Relaxed surfaces of ZrGe (Pnma)

Miller indices refer to the conventional cell with roughly a = 7.1 Å, b = 3.9 Å, c = 5.4 Å. A slab's termination, or an adsorbate's site, needn't be the most stable one. Unless it was free, the lattice is the bulk crystal's, which may come from another functional.

A (001) slab with Cl added as an adsorbate (ClGe16Zr16), relaxed in RPBE with the first 16 atoms held:
33
Lattice="-7.9352 0 0 -3.9676 -7.1546 0 0 0 24.4719" pbc="T T F"
Ge -8.927 -3.317 6.314
Ge -4.959 -3.317 6.314
Zr -6.943 -1.472 6.452
Zr -2.976 -1.472 6.452
Ge -8.927 -6.767 7.107
Ge -4.959 -6.767 7.107
Zr -6.943 -4.816 7.571
Zr -2.976 -4.816 7.571
Zr -8.927 -2.264 9.001
Zr -4.959 -2.264 9.001
Ge -6.943 -0.325 9.11
Ge -2.976 -0.325 9.11
Zr -8.927 -5.878 10.205
Zr -4.959 -5.878 10.205
Ge -6.943 -3.901 10.16
Ge -2.976 -3.901 10.16
Ge -8.927 -3.244 11.826
Ge -4.959 -3.243 11.822
Zr -6.95 -1.276 11.754
Zr -2.969 -1.276 11.754
Ge -8.927 -6.827 12.855
Ge -4.959 -6.824 12.909
Zr -6.953 -4.881 12.958
Zr -2.966 -4.881 12.958
Zr -8.927 -2.35 14.425
Zr -4.959 -2.348 14.404
Ge -6.937 -0.359 14.773
Ge -2.982 -0.359 14.773
Zr -8.927 -5.669 15.526
Ge -6.934 -3.859 15.627
Ge -2.985 -3.859 15.627
Zr -4.959 -5.764 15.79
Cl -4.959 -6.503 18.07

A (001) slab with Cl added as an adsorbate (ClGe16Zr16), relaxed in RPBE with the first 16 atoms held:
33
Lattice="-7.9352 0 0 -3.9676 -7.1546 0 0 0 24.4719" pbc="T T F"
Ge -8.927 -3.317 6.314
Ge -4.959 -3.317 6.314
Zr -6.943 -1.472 6.452
Zr -2.976 -1.472 6.452
Ge -8.927 -6.767 7.107
Ge -4.959 -6.767 7.107
Zr -6.943 -4.816 7.571
Zr -2.976 -4.816 7.571
Zr -8.927 -2.264 9.001
Zr -4.959 -2.264 9.001
Ge -6.943 -0.325 9.11
Ge -2.976 -0.325 9.11
Zr -8.927 -5.878 10.205
Zr -4.959 -5.878 10.205
Ge -6.943 -3.901 10.16
Ge -2.976 -3.901 10.16
Zr -2.976 -1.281 11.721
Ge -8.927 -3.25 11.825
Ge -4.959 -3.25 11.825
Zr -6.943 -1.283 11.777
Ge -8.941 -6.824 12.889
Ge -4.945 -6.824 12.889
Zr -6.943 -4.894 12.95
Zr -2.976 -4.863 12.993
Zr -8.978 -2.351 14.411
Zr -4.909 -2.351 14.411
Ge -2.976 -0.36 14.583
Ge -6.943 -0.343 14.923
Ge -6.943 -3.743 15.509
Zr -8.793 -5.729 15.701
Zr -5.094 -5.729 15.701
Ge -2.976 -3.94 15.688
Cl -6.943 -6.32 17.627
